Relaxed surfaces of KAg2VO4 (C2/c)

Miller indices refer to the conventional cell with roughly a = 10.6 Å, b = 5.1 Å, c = 11.5 Å, beta = 123.9°. A slab's termination, or an adsorbate's site, needn't be the most stable one. Unless it was free, the lattice is the bulk crystal's, which may come from another functional.

A (31-2) slab (20 Ag, 10 K, 40 O and 10 V atoms), relaxed in r2SCAN+rVV10:
80
Lattice="9.8393 0 0 2.9266 9.1106 0 0 0 30.2317" pbc="T T F"
O 8.381 6.351 8.508
Ag 7.567 8.233 8.653
O 11.18 6.842 8.923
O 4.028 3.762 9.026
O 1.791 1.904 9.109
Ag 2.624 5.255 9.064
O 4.442 1.051 9.33
K 6.707 4.586 9.522
K 3.083 8.83 9.624
V 3.335 2.342 9.698
V 9.654 6.558 9.676
Ag 10.313 3.379 9.795
Ag 6.446 1.297 9.898
O 8.326 1.922 10.505
O 9.538 5.13 10.66
O 9.399 7.894 10.698
O 3.248 2.529 11.413
O 5.256 8.491 11.539
O 5.775 5.77 11.758
O 3.129 6.727 11.752
V 8.193 2.168 12.248
Ag 5.075 3.408 12.166
K 4.83 0.086 12.276
V 4.727 7.036 12.283
Ag 11.237 7.943 12.31
Ag 1.427 1.121 12.355
Ag 7.84 5.89 12.449
K 1.72 4.564 12.497
O 7.181 3.489 12.643
O 9.752 2.571 12.816
O 7.583 0.776 13.047
O 9.684 6.4 13.408
O 4.756 7.179 14.022
O 3.987 3.878 14.338
O 1.854 2.005 14.645
O 4.478 1.129 14.652
Ag 6.578 7.823 14.959
V 3.446 2.415 15.116
Ag 9.994 3.331 15.084
K 6.561 4.507 15.116
Ag 3.129 5.684 15.147
V 9.677 6.6 15.116
K 3.105 9.063 15.116
Ag 6.545 1.192 15.272
O 11.268 7.01 15.587
O 8.645 7.886 15.58
O 9.136 5.137 15.893
O 8.367 1.836 16.21
O 3.439 2.615 16.823
O 5.54 8.239 17.185
O 3.371 6.444 17.416
O 5.941 5.526 17.588
K 1.564 4.451 17.734
Ag 5.283 3.125 17.783
Ag 1.886 1.071 17.921
V 8.396 1.979 17.949
Ag 11.696 7.894 17.876
V 4.93 6.847 17.983
K 8.293 8.929 17.955
Ag 8.048 5.607 18.066
O 9.994 2.288 18.48
O 7.348 3.245 18.474
O 7.866 0.524 18.693
O 9.874 6.485 18.819
O 3.723 1.12 19.534
O 3.585 3.885 19.572
O 4.797 7.092 19.727
Ag 6.676 7.717 20.334
Ag 2.809 5.636 20.437
V 9.787 6.673 20.533
K 0.201 0.185 20.608
V 3.469 2.457 20.556
K 6.415 4.429 20.709
O 8.681 7.964 20.902
O 11.332 7.111 21.122
Ag 10.499 3.76 21.168
O 9.095 5.252 21.206
O 1.943 2.173 21.309
Ag 5.556 0.782 21.579
O 4.741 2.664 21.724
